Relaxed structures from a DFT study of these cases:
- an O vacancy with added 2 H near the interface of orthorhombic Hf0.5Zr0.5O2(100) on amorphous SiO2
- an O vacancy near the interface of orthorhombic Hf0.5Zr0.5O2(100) on amorphous SiO2

They can include metastable forms and reference structures, such as a clean host or a free molecule. Learned potentials proposed many of the starting structures, and made any amorphous part.

A periodic cell (H2Hf25O173Si37Zr25), relaxed in r2SCAN:
262
Lattice="11.3069 0 0 0.0483 11.343 0 0 0 25.8547" pbc="T T T"
O 11.177 10.265 0.035
O 6.723 1.052 0.132
O 9.298 1.851 0.246
O 2.859 6.002 0.151
O 4.928 7.651 0.229
O 0.33 6.772 0.299
O 7.251 8.838 0.25
O 4.88 4.116 0.373
O 2.437 10.917 0.374
Zr 2.411 1.837 0.95
Zr 9.099 4.104 0.921
Hf 1.08 4.965 0.934
Hf 3.544 9.294 1.058
Zr 11.279 8.595 1.184
Hf 5.905 2.767 1.328
Zr 4.632 5.829 1.284
Zr 6.823 10.693 1.27
Hf 10.452 0.604 1.431
Hf 8.218 7.392 1.389
O 8.788 10.732 1.734
O 4.245 1.593 1.769
O 10.902 3.674 1.809
O 6.583 6.194 1.838
O 1.846 8.441 1.869
O 7.674 3.315 2.398
O 2.014 3.41 2.422
O 5.305 10.086 2.401
O 0.924 1.085 2.464
O 3.189 5.586 2.648
O 8.884 5.603 2.568
O 9.896 7.922 2.55
O 6.478 1.018 2.725
O 4.144 7.92 2.658
O 11.023 10.232 2.693
O 0.684 6.122 2.92
O 5.274 4.032 2.974
O 7.472 8.673 2.958
O 2.996 10.725 3.037
O 9.772 1.617 3.095
Zr 4.589 0.513 3.618
Zr 0.249 2.849 3.609
Zr 7.047 5.117 3.632
Zr 2.405 7.332 3.614
Zr 9.256 9.694 3.726
Hf 7.939 1.81 4.006
Hf 3.415 4.08 4.002
Hf 10.291 6.301 4.005
Hf 5.635 8.6 3.958
Hf 1.242 10.884 3.992
O 3.474 1.99 4.445
O 5.807 6.534 4.447
O 10.312 4.236 4.498
O 1.23 8.795 4.494
O 8.081 11.1 4.522
O 0.487 1.288 5.048
O 7.283 3.553 5.035
O 5.048 10.345 5.034
O 2.744 5.818 5.111
O 9.561 8.093 5.05
O 1.657 3.566 5.206
O 8.454 5.832 5.211
O 6.167 1.294 5.31
O 3.932 8.093 5.263
O 10.709 10.378 5.302
O 9.154 2.008 5.748
O 4.675 4.259 5.692
O 0.172 6.526 5.705
O 6.953 8.818 5.667
O 2.447 11.085 5.732
Zr 2.281 1.816 6.288
Zr 9.098 4.08 6.282
Zr 4.567 6.356 6.264
Zr 0.071 8.632 6.29
Zr 6.841 10.893 6.296
Hf 10.349 0.631 6.642
Hf 5.84 2.875 6.633
Hf 1.363 5.143 6.644
Hf 8.123 7.443 6.585
Hf 3.625 9.692 6.625
O 6.419 6.257 7.093
O 1.925 8.532 7.121
O 4.121 1.739 7.156
O 10.933 4.006 7.16
O 8.674 10.82 7.183
O 9.891 7.957 7.637
O 0.815 1.147 7.654
O 7.6 3.446 7.696
O 3.146 5.667 7.683
O 5.379 10.24 7.661
O 8.765 5.695 7.834
O 1.989 3.409 7.884
O 4.277 7.988 7.871
O 11.033 10.242 7.915
O 6.492 1.162 7.95
O 0.759 6.277 8.341
O 7.51 8.576 8.326
O 9.731 1.771 8.39
O 5.236 3.974 8.395
O 3.021 10.814 8.409
Zr 0.172 2.88 8.936
Zr 6.92 5.254 8.893
Zr 2.525 7.432 8.877
Zr 9.222 9.747 8.934
Zr 4.692 0.669 8.972
Hf 10.211 6.384 9.158
Hf 7.883 1.968 9.298
Hf 3.433 4.042 9.314
Hf 5.694 8.733 9.28
Hf 1.196 10.885 9.276
O 5.68 6.635 9.688
O 1.258 8.788 9.664
O 10.264 4.349 9.82
O 3.476 2.018 9.91
O 8.275 11.315 9.953
O 0.518 1.259 10.232
O 9.624 8.107 10.206
O 2.754 5.832 10.264
O 5.146 10.479 10.262
O 7.251 3.759 10.396
O 8.383 6.01 10.406
O 1.53 3.583 10.501
O 10.729 10.328 10.53
O 6.156 1.487 10.607
O 3.883 8.236 10.595
O 7.031 8.971 10.917
O 9.085 2.276 11.026
O 0.048 6.472 11.024
O 4.633 4.311 11.069
O 2.259 10.912 11.213
Zr 0.176 8.521 11.384
Zr 8.986 4.33 11.47
Zr 4.481 6.443 11.475
Zr 2.152 1.715 11.647
Hf 9.86 0.537 11.661
Zr 6.709 10.999 11.666
Hf 1.377 5.15 11.836
Hf 8.24 7.627 11.83
Hf 5.926 3.093 12.127
O 6.421 6.426 12.174
O 1.801 8.33 12.388
Hf 3.342 9.584 12.351
O 8.451 10.992 12.569
O 10.858 3.977 12.655
O 2.968 5.987 12.834
O 9.893 8.489 12.821
O 3.516 1.051 13.017
O 2.246 3.441 12.96
O 8.865 5.9 13.012
O 6.139 1.29 13.126
Si 11.09 2.247 13.148
O 5.168 10.425 13.123
O 7.515 3.896 13.196
O 4.653 7.787 13.236
O 10.983 10.692 13.314
H 11.015 4.596 13.447
O 7.329 8.341 13.533
Si 6.144 7.29 13.598
O 4.741 3.53 13.673
Si 4.841 0.558 13.812
O 0.746 5.803 13.77
H 0.472 11.013 13.771
Si 10.274 9.384 14.113
Si 7.879 5.216 14.151
O 2.632 9.93 14.24
Si 3.24 3.564 14.269
Si 2.22 6.139 14.334
O 6.569 6.086 14.643
O 0.148 2.545 14.714
O 0.254 8.775 14.846
O 2.916 4.917 15.116
O 2.442 7.454 15.223
Si 1.833 8.952 15.238
O 9.128 9.622 15.206
O 4.83 0.72 15.435
O 2.946 2.414 15.39
O 8.76 4.986 15.487
O 0.367 0.245 15.994
Si 11.206 1.798 16.101
Si 4.135 1.905 16.346
O 9.616 1.751 16.436
O 9.525 7.351 16.473
O 5.119 3.191 16.579
Si 9.179 8.928 16.686
Si 9.449 5.76 16.753
O 1.731 9.521 16.775
O 10.861 5.022 17.051
O 0.665 2.655 17.242
Si 0.504 10.492 17.207
O 7.561 3.042 17.379
O 10.406 9.681 17.447
O 7.749 9.107 17.454
O 3.658 1.462 17.846
Si 8.829 2.159 17.785
Si 6.101 3.55 17.808
Si 11.189 3.795 18.082
O 8.681 5.555 18.145
O 6.155 5.121 18.232
O 0.692 0.051 18.532
O 8.341 0.828 18.552
O 9.853 3.059 18.672
Si 7.068 8.89 18.933
O 5.613 2.672 19.078
Si 7.397 5.794 19.067
O 5.454 8.996 19.189
Si 4.248 1.838 19.329
O 0.763 4.301 19.311
O 7.369 7.37 19.359
O 1.299 6.878 19.676
O 7.745 9.991 19.905
Si 8.483 0.055 19.961
O 0.621 9.367 20.003
Si 0.305 10.933 20.023
O 4.623 0.481 20.101
O 10.06 11.125 20.306
O 3.326 2.673 20.391
Si 1.204 5.414 20.365
O 7.543 5.057 20.491
O 3.098 8.689 20.452
Si 1.558 8.211 20.562
Si 4.7 8.757 20.626
O 2.669 5.111 20.945
O 1.036 0.425 21.141
O 7.936 1.011 21.122
O 5.123 4.37 21.203
Si 3.61 3.912 21.433
O 5.217 7.412 21.365
O 0.2 5.494 21.641
Si 4.681 0.138 21.689
Si 6.613 4.621 21.738
O 5.094 9.918 21.689
O 1.022 7.938 22.071
O 7.225 3.267 22.339
O 3.282 0.381 22.404
Si 7.236 1.665 22.392
O 5.747 1.054 22.484
Si 1.714 0.641 22.575
Si 0.44 6.603 22.809
O 6.512 5.765 22.882
Si 5.47 7.007 22.915
O 3.414 3.663 23.03
O 1.424 2.129 23.145
O 8.081 1.335 23.743
O 4.085 6.668 23.659
O 10.386 6.747 23.662
O 1.22 10.917 23.677
O 1.609 6.211 23.838
O 6.165 8.221 23.753
Si 2.533 2.849 24.128
Si 2.813 6.941 24.658
O 3.323 1.731 24.97
Si 7.923 1.873 25.241
O 2.648 8.472 25.152
Si 10.18 6.434 25.256
Si 5.867 8.678 25.256
Si 1.129 11.095 25.265
O 1.874 3.583 25.473
O 10.678 4.786 25.506
O 7.44 3.381 25.596
O 5.193 10.103 25.632
O 0.586 1.223 25.783
O 8.631 5.89 25.804
O 9.672 7.98 25.844

A periodic cell (H2Hf25O173Si37Zr25), relaxed in r2SCAN:
262
Lattice="11.3069 0 0 0.0483 11.343 0 0 0 25.8547" pbc="T T T"
O 11.165 10.264 0.032
O 6.711 1.052 0.131
O 2.847 6.004 0.133
O 9.286 1.85 0.247
O 4.919 7.656 0.231
O 0.325 6.773 0.284
O 7.242 8.842 0.255
O 4.87 4.117 0.373
O 2.424 10.919 0.372
Zr 9.088 4.101 0.918
Hf 1.072 4.969 0.935
Zr 2.397 1.836 0.951
Hf 3.531 9.297 1.057
Zr 11.266 8.591 1.178
Hf 5.892 2.766 1.326
Zr 4.616 5.831 1.278
Zr 6.809 10.694 1.273
Hf 10.438 0.602 1.432
Hf 8.205 7.388 1.382
O 8.775 10.733 1.734
O 4.231 1.594 1.77
O 10.892 3.672 1.808
O 6.569 6.192 1.836
O 1.834 8.439 1.862
O 7.659 3.314 2.398
O 2 3.404 2.426
O 5.289 10.084 2.401
O 0.908 1.083 2.466
O 9.88 7.921 2.543
O 3.165 5.58 2.633
O 8.87 5.6 2.563
O 6.462 1.018 2.727
O 4.129 7.915 2.658
O 11.009 10.229 2.69
O 0.666 6.125 2.912
O 5.258 4.03 2.977
O 7.458 8.669 2.958
O 2.98 10.724 3.035
O 9.756 1.616 3.098
Zr 4.572 0.511 3.618
Zr 0.233 2.847 3.609
Zr 7.033 5.114 3.63
Zr 2.39 7.329 3.61
Zr 9.239 9.694 3.722
Hf 7.921 1.81 4.01
Hf 3.401 4.077 3.998
Hf 10.273 6.301 3.999
Hf 5.62 8.596 3.958
Hf 1.225 10.882 3.991
O 3.458 1.987 4.447
O 5.792 6.529 4.448
O 10.297 4.236 4.496
O 1.214 8.791 4.489
O 8.061 11.1 4.519
O 7.268 3.554 5.041
O 9.545 8.09 5.042
O 5.031 10.343 5.032
O 0.472 1.287 5.052
O 2.729 5.813 5.1
O 1.645 3.562 5.205
O 8.439 5.831 5.203
O 6.15 1.3 5.317
O 3.92 8.088 5.267
O 10.693 10.379 5.3
O 4.656 4.253 5.702
O 0.155 6.522 5.701
O 6.934 8.817 5.664
O 2.433 11.081 5.732
O 9.135 2.006 5.755
Zr 2.267 1.811 6.286
Zr 9.086 4.078 6.282
Zr 4.553 6.348 6.268
Zr 0.054 8.629 6.284
Zr 6.82 10.894 6.293
Hf 10.332 0.633 6.646
Hf 5.822 2.878 6.65
Hf 1.34 5.138 6.635
Hf 8.1 7.437 6.576
Hf 3.606 9.683 6.626
O 10.928 3.98 7.145
O 6.4 6.25 7.099
O 1.905 8.529 7.117
O 4.106 1.736 7.159
O 8.654 10.818 7.174
O 9.869 7.953 7.626
O 0.804 1.139 7.66
O 7.588 3.444 7.708
O 3.121 5.661 7.672
O 5.363 10.23 7.659
O 8.747 5.695 7.817
O 1.979 3.404 7.888
O 4.253 7.979 7.882
O 11.01 10.234 7.905
O 6.477 1.159 7.953
O 0.738 6.265 8.34
O 7.487 8.563 8.325
O 9.724 1.749 8.416
O 5.218 3.969 8.44
O 3.006 10.813 8.407
Zr 6.921 5.243 8.91
Zr 2.505 7.408 8.885
Zr 9.189 9.746 8.925
Zr 4.685 0.662 8.968
Zr 0.169 2.888 8.959
Hf 10.18 6.388 9.141
Hf 1.171 10.874 9.241
Hf 7.87 1.964 9.307
Hf 3.379 4.046 9.319
Hf 5.674 8.715 9.285
O 1.236 8.783 9.649
O 5.655 6.604 9.701
O 10.231 4.343 9.75
O 3.477 2.015 9.911
O 8.23 11.286 9.943
O 0.525 1.243 10.243
O 9.605 8.12 10.198
O 2.761 5.829 10.26
O 5.131 10.47 10.253
O 7.229 3.764 10.422
O 8.397 5.997 10.409
O 1.55 3.593 10.512
O 10.705 10.346 10.52
O 6.147 1.473 10.617
O 3.87 8.236 10.618
O 7.006 8.947 10.921
O 11.316 6.497 11.019
O 9.007 2.237 11.061
O 4.53 4.215 11.224
O 2.239 10.865 11.205
Zr 0.16 8.554 11.369
Zr 9.063 4.312 11.51
Zr 4.453 6.45 11.492
Zr 2.186 1.607 11.594
Hf 9.839 0.521 11.686
Zr 6.697 10.972 11.653
Hf 8.236 7.604 11.826
Hf 1.199 5.17 11.915
Hf 6.028 3.067 12.14
H 3.408 3.839 12.24
O 6.403 6.39 12.175
O 10.893 3.896 12.392
O 1.762 8.346 12.404
Hf 3.331 9.563 12.378
O 8.425 11.003 12.588
O 2.924 6.031 12.809
O 9.888 8.503 12.807
O 2.641 3.527 12.865
O 3.527 1.016 13.021
Si 11.223 2.329 13.02
O 8.874 5.919 13.016
O 6.147 1.266 13.134
O 5.177 10.398 13.128
O 7.613 3.867 13.22
O 4.654 7.762 13.259
O 10.946 10.71 13.344
O 7.324 8.316 13.524
Si 6.151 7.253 13.602
Si 4.851 0.527 13.818
O 4.947 3.551 13.789
O 0.782 5.755 13.841
H 0.318 11.124 13.905
Si 10.259 9.375 14.115
Si 7.931 5.209 14.168
Si 2.248 6.169 14.337
O 2.642 9.928 14.257
Si 3.461 3.635 14.369
O 0.159 2.583 14.632
O 6.597 6.059 14.647
O 0.242 8.783 14.854
O 3.051 4.996 15.12
O 2.439 7.476 15.248
O 9.102 9.607 15.196
Si 1.82 8.969 15.255
O 4.829 0.694 15.446
O 3.012 2.462 15.392
O 8.789 5.001 15.518
O 0.367 0.292 15.955
Si 11.22 1.861 16.026
O 9.635 1.808 16.398
Si 4.165 1.883 16.37
O 9.535 7.374 16.513
O 5.158 3.159 16.612
Si 9.166 8.946 16.689
Si 9.476 5.779 16.777
O 1.706 9.569 16.778
O 10.899 5.07 17.082
O 0.699 2.701 17.169
Si 0.478 10.551 17.188
O 7.592 3.03 17.431
O 10.382 9.74 17.427
O 7.734 9.123 17.453
Si 8.886 2.163 17.784
Si 6.131 3.53 17.848
O 3.657 1.456 17.86
Si 11.24 3.812 18.064
O 8.7 5.551 18.164
O 6.172 5.103 18.261
O 0.643 0.116 18.515
O 8.44 0.814 18.547
O 9.919 3.06 18.663
Si 7.07 8.897 18.936
O 5.624 2.644 19.105
Si 7.416 5.796 19.081
O 5.457 8.996 19.201
Si 4.246 1.829 19.348
O 0.829 4.287 19.299
O 7.379 7.376 19.353
O 1.319 6.875 19.661
O 0.685 9.389 19.925
O 7.751 10.002 19.901
Si 8.52 0.049 19.966
Si 0.322 10.944 20.009
O 4.595 0.461 20.11
O 3.334 2.676 20.405
Si 1.231 5.412 20.356
O 10.081 11.081 20.357
O 7.56 5.074 20.514
Si 1.563 8.214 20.541
O 3.113 8.666 20.486
Si 4.714 8.747 20.642
O 2.692 5.123 20.956
O 1.071 0.421 21.127
O 7.958 1.022 21.108
O 5.139 4.363 21.216
Si 3.624 3.917 21.445
O 5.247 7.403 21.371
O 0.21 5.494 21.62
Si 4.684 0.128 21.699
O 5.107 9.91 21.703
Si 6.628 4.622 21.754
O 0.963 7.962 22.032
O 7.245 3.265 22.343
O 3.294 0.369 22.433
Si 7.251 1.663 22.383
O 5.76 1.055 22.465
Si 1.723 0.638 22.575
Si 0.423 6.616 22.784
O 6.517 5.756 22.907
Si 5.48 7.003 22.925
O 3.419 3.669 23.041
O 1.433 2.128 23.139
O 10.373 6.734 23.649
O 8.079 1.324 23.743
O 4.088 6.674 23.658
O 1.207 10.921 23.674
O 1.606 6.246 23.805
O 6.17 8.22 23.761
Si 2.532 2.851 24.132
Si 2.807 6.952 24.646
O 3.32 1.734 24.977
O 2.646 8.481 25.146
Si 7.913 1.87 25.239
Si 10.171 6.43 25.246
Si 5.859 8.681 25.259
Si 1.116 11.096 25.262
O 1.864 3.584 25.474
O 10.669 4.784 25.505
O 7.429 3.378 25.592
O 5.185 10.107 25.632
O 0.573 1.224 25.782
O 8.621 5.886 25.798
O 9.662 7.975 25.835

A periodic cell (H2Hf25O173Si37Zr25), relaxed in r2SCAN:
262
Lattice="11.3069 0 0 0.0483 11.343 0 0 0 25.8547" pbc="T T T"
O 11.163 10.274 0.036
O 6.713 1.06 0.134
O 2.855 6.009 0.135
O 9.285 1.858 0.25
O 4.923 7.658 0.227
O 0.326 6.778 0.295
O 7.244 8.849 0.257
O 4.87 4.122 0.382
O 2.423 10.922 0.376
Zr 9.088 4.11 0.924
Hf 1.075 4.972 0.934
Zr 2.399 1.843 0.954
Hf 3.531 9.295 1.048
Zr 11.265 8.601 1.181
Hf 5.894 2.772 1.334
Zr 4.618 5.838 1.284
Zr 6.806 10.701 1.274
Hf 10.437 0.612 1.437
Hf 8.207 7.394 1.386
O 8.772 10.742 1.739
O 4.231 1.601 1.778
O 10.891 3.68 1.814
O 6.57 6.199 1.841
O 1.833 8.447 1.867
O 7.659 3.322 2.406
O 2 3.413 2.43
O 5.286 10.093 2.402
O 0.904 1.094 2.474
O 9.88 7.93 2.548
O 3.164 5.59 2.64
O 8.87 5.608 2.571
O 6.462 1.028 2.736
O 4.13 7.921 2.654
O 11.009 10.236 2.69
O 0.665 6.131 2.926
O 5.256 4.037 2.986
O 7.455 8.675 2.96
O 2.976 10.737 3.046
O 9.753 1.622 3.11
Zr 4.567 0.519 3.622
Zr 0.23 2.859 3.615
Zr 7.03 5.121 3.637
Zr 2.389 7.337 3.613
Zr 9.237 9.703 3.722
Hf 7.918 1.816 4.02
Hf 3.396 4.087 4.004
Hf 10.271 6.307 4.008
Hf 5.618 8.6 3.956
Hf 1.22 10.894 3.994
O 3.455 1.996 4.456
O 10.29 4.24 4.508
O 5.787 6.535 4.454
O 1.207 8.801 4.494
O 8.054 11.104 4.521
O 7.264 3.561 5.049
O 5.028 10.346 5.031
O 0.467 1.298 5.063
O 2.723 5.822 5.109
O 9.542 8.101 5.052
O 1.639 3.571 5.211
O 8.436 5.838 5.214
O 6.149 1.304 5.332
O 3.912 8.094 5.262
O 10.68 10.4 5.291
O 4.649 4.262 5.711
O 0.144 6.526 5.717
O 6.931 8.818 5.668
O 2.421 11.088 5.741
O 9.127 2.011 5.784
Zr 2.259 1.82 6.292
Zr 9.08 4.089 6.299
Zr 4.54 6.36 6.278
Zr 0.05 8.642 6.283
Zr 6.814 10.889 6.291
Hf 10.332 0.636 6.65
Hf 1.331 5.143 6.648
Hf 8.096 7.437 6.588
Hf 3.602 9.684 6.625
Hf 5.812 2.892 6.652
O 6.396 6.247 7.103
O 1.898 8.527 7.123
O 4.103 1.737 7.161
O 10.918 3.97 7.165
O 8.648 10.838 7.179
O 9.866 7.96 7.645
O 0.784 1.156 7.678
O 7.578 3.445 7.713
O 3.112 5.665 7.682
O 5.358 10.239 7.654
O 8.749 5.702 7.839
O 1.977 3.406 7.887
O 4.246 7.983 7.879
O 11.02 10.233 7.858
O 6.474 1.17 7.974
O 7.479 8.565 8.329
O 0.722 6.247 8.363
O 3.003 10.81 8.4
O 9.698 1.758 8.517
O 5.212 3.965 8.453
Zr 6.913 5.248 8.915
Zr 2.484 7.424 8.906
Zr 9.193 9.743 8.905
Zr 4.656 0.669 8.972
Zr 0.17 2.896 8.978
Hf 10.178 6.417 9.18
Hf 1.167 10.865 9.233
Hf 7.818 1.942 9.306
Hf 3.362 4.06 9.325
Hf 5.661 8.714 9.287
O 5.644 6.6 9.703
O 1.204 8.767 9.666
O 10.181 4.313 9.79
O 3.447 2.017 9.915
O 8.23 11.291 9.958
O 9.591 8.15 10.232
O 5.126 10.479 10.242
O 0.494 1.234 10.268
O 2.736 5.838 10.27
O 7.271 3.758 10.43
O 8.373 6.036 10.417
O 10.701 10.335 10.387
O 1.527 3.602 10.513
O 6.115 1.489 10.612
O 3.874 8.241 10.597
O 6.979 8.951 10.937
O 11.264 6.492 11.064
O 4.516 4.224 11.205
O 2.22 10.842 11.187
O 8.845 2.166 11.376
Zr 9.052 4.41 11.543
Zr 4.419 6.461 11.496
Zr 0.135 8.637 11.457
Zr 2.172 1.58 11.609
Zr 6.692 10.967 11.641
Hf 9.953 0.336 11.744
Hf 1.155 5.169 11.935
Hf 8.216 7.62 11.857
Hf 5.978 3.089 12.126
O 6.372 6.369 12.186
H 8.486 2.063 12.283
H 3.361 3.831 12.263
O 10.845 3.842 12.402
O 1.796 8.305 12.367
Hf 3.325 9.565 12.396
O 8.413 11.004 12.594
O 2.909 5.992 12.825
O 2.616 3.5 12.879
O 9.877 8.292 12.885
O 3.539 0.986 13.011
Si 11.256 2.277 13.037
O 8.823 5.895 13.033
O 11.01 10.431 13.009
O 6.152 1.284 13.12
O 5.206 10.394 13.12
O 7.597 3.838 13.228
O 4.628 7.757 13.254
Si 6.118 7.232 13.611
O 7.288 8.298 13.554
Si 4.87 0.519 13.814
O 4.922 3.557 13.782
O 0.761 5.742 13.856
Si 10.329 9.361 14.049
Si 7.888 5.184 14.193
O 2.704 9.888 14.27
Si 3.439 3.621 14.381
Si 2.231 6.153 14.354
O 0.189 2.589 14.633
O 6.551 6.029 14.656
O 0.275 8.77 14.856
O 3.02 4.971 15.141
O 9.176 9.654 15.141
O 2.444 7.458 15.258
Si 1.837 8.964 15.264
O 4.856 0.691 15.439
O 3.017 2.433 15.39
O 8.766 4.992 15.525
O 0.378 0.295 15.978
Si 11.239 1.853 16.021
O 9.646 1.83 16.379
Si 4.179 1.871 16.367
O 9.513 7.386 16.46
O 5.161 3.158 16.6
Si 9.187 8.974 16.629
Si 9.477 5.798 16.759
O 1.727 9.569 16.786
O 10.904 5.093 17.055
O 0.706 2.716 17.162
Si 0.491 10.549 17.185
O 7.595 3.035 17.414
O 7.747 9.155 17.399
O 10.396 9.729 17.418
Si 8.899 2.181 17.765
Si 6.137 3.539 17.833
O 3.676 1.448 17.858
Si 11.246 3.835 18.041
O 6.181 5.114 18.234
O 8.715 5.569 18.154
O 0.659 0.1 18.526
O 8.458 0.838 18.54
O 9.922 3.089 18.643
Si 7.083 8.923 18.884
O 5.628 2.664 19.098
Si 7.42 5.817 19.055
O 5.47 9.023 19.178
Si 4.257 1.838 19.345
O 0.829 4.315 19.28
O 7.379 7.399 19.302
O 1.341 6.891 19.668
O 7.767 10.015 19.861
Si 8.529 0.063 19.952
O 0.679 9.389 19.965
Si 0.326 10.947 20.017
O 4.614 0.476 20.113
O 3.339 2.681 20.402
Si 1.233 5.425 20.351
O 10.086 11.1 20.363
O 7.552 5.109 20.497
O 3.132 8.692 20.48
Si 1.586 8.226 20.553
Si 4.737 8.77 20.623
O 2.686 5.121 20.964
O 1.074 0.433 21.133
O 7.949 1.019 21.103
O 5.139 4.376 21.208
Si 3.627 3.921 21.444
O 5.262 7.423 21.357
O 0.208 5.508 21.614
Si 4.697 0.14 21.7
Si 6.63 4.64 21.736
O 5.135 9.926 21.693
O 1.011 7.956 22.053
O 7.257 3.282 22.316
O 3.302 0.365 22.433
Si 7.254 1.68 22.373
O 5.76 1.079 22.472
Si 1.732 0.641 22.576
Si 0.437 6.615 22.788
O 6.516 5.767 22.896
Si 5.483 7.017 22.911
O 3.432 3.67 23.042
O 1.445 2.131 23.145
O 4.087 6.691 23.642
O 8.08 1.349 23.74
O 10.387 6.744 23.654
O 1.213 10.927 23.679
O 1.608 6.226 23.819
O 6.174 8.227 23.758
Si 2.544 2.856 24.134
Si 2.812 6.95 24.642
O 3.328 1.741 24.986
O 2.645 8.479 25.147
Si 7.912 1.881 25.239
Si 10.177 6.436 25.249
Si 5.863 8.686 25.256
Si 1.116 11.104 25.265
O 1.87 3.589 25.476
O 10.671 4.79 25.509
O 7.428 3.388 25.6
O 5.185 10.11 25.631
O 0.575 1.232 25.789
O 8.625 5.893 25.803
O 9.665 7.982 25.838
